Relaxed surfaces of GaAs (P63mc)

Miller indices refer to the conventional cell with roughly a = 4.0 Å, c = 6.7 Å. A slab's termination, or an adsorbate's site, needn't be the most stable one. Unless it was free, the lattice is the bulk crystal's, which may come from another functional.

A (10-10) slab (14 As and 14 Ga atoms), relaxed in r2SCAN+rVV10 with the first 8 atoms held:
28
Lattice="3.9786 0 0 0 6.5645 0 0 0 35.762" pbc="T T F"
Ga 0 3.283 15.01
As 0 5.736 15.01
Ga 0 0.001 17.307
As 0 2.454 17.307
Ga 1.989 3.283 18.455
As 1.989 5.736 18.455
Ga 1.989 0.001 20.752
As 1.989 2.454 20.752
As 1.989 2.596 6.726
Ga 1.989 0.373 7.485
Ga 0 3.191 8.034
As 0 5.709 8.112
Ga 0 0.018 10.446
As 0 2.472 10.396
Ga 1.989 3.273 11.554
As 1.989 5.731 11.575
Ga 1.989 0.009 13.87
As 1.989 2.459 13.86
Ga 0 3.292 21.892
As 0 5.741 21.902
As 0 2.449 24.187
Ga 0 6.555 24.207
Ga 1.989 3.3 25.316
As 1.989 5.754 25.366
As 1.989 2.427 27.65
Ga 1.989 6.473 27.728
Ga 0 3.656 28.277
As 0 5.878 29.036

A (11-20) slab (20 As and 20 Ga atoms), relaxed in r2SCAN+rVV10 with the first 16 atoms held:
40
Lattice="6.5645 0 0 0 6.8912 0 0 0 31.8437" pbc="T T F"
Ga 0.001 1.149 12.938
As 2.454 1.149 12.938
Ga 3.283 5.743 12.938
As 5.736 5.743 12.938
Ga 3.283 2.297 14.927
As 5.736 2.297 14.927
Ga 0.001 4.594 14.927
As 2.454 4.594 14.927
Ga 0.001 1.149 16.917
As 2.454 1.149 16.917
Ga 3.283 5.743 16.917
As 5.736 5.743 16.917
Ga 3.283 2.297 18.906
As 5.736 2.297 18.906
Ga 0.001 4.594 18.906
As 2.454 4.594 18.906
As 5.799 2.178 6.763
As 2.517 4.713 6.763
Ga 3.543 2.65 7.418
Ga 0.261 4.241 7.418
Ga 6.552 1.193 8.882
Ga 3.269 5.699 8.882
As 2.455 1.128 8.954
As 5.737 5.763 8.954
As 5.744 2.287 10.936
As 2.462 4.604 10.936
Ga 3.286 2.298 10.957
Ga 0.003 4.593 10.957
Ga 0.003 1.148 20.887
As 2.462 1.158 20.908
Ga 3.286 5.743 20.887
As 5.744 5.733 20.908
As 5.737 2.318 22.89
As 2.455 4.574 22.89
Ga 3.269 2.253 22.961
Ga 6.552 4.638 22.961
Ga 0.261 0.795 24.426
Ga 3.543 6.096 24.426
As 2.517 1.267 25.081
As 5.799 5.624 25.081
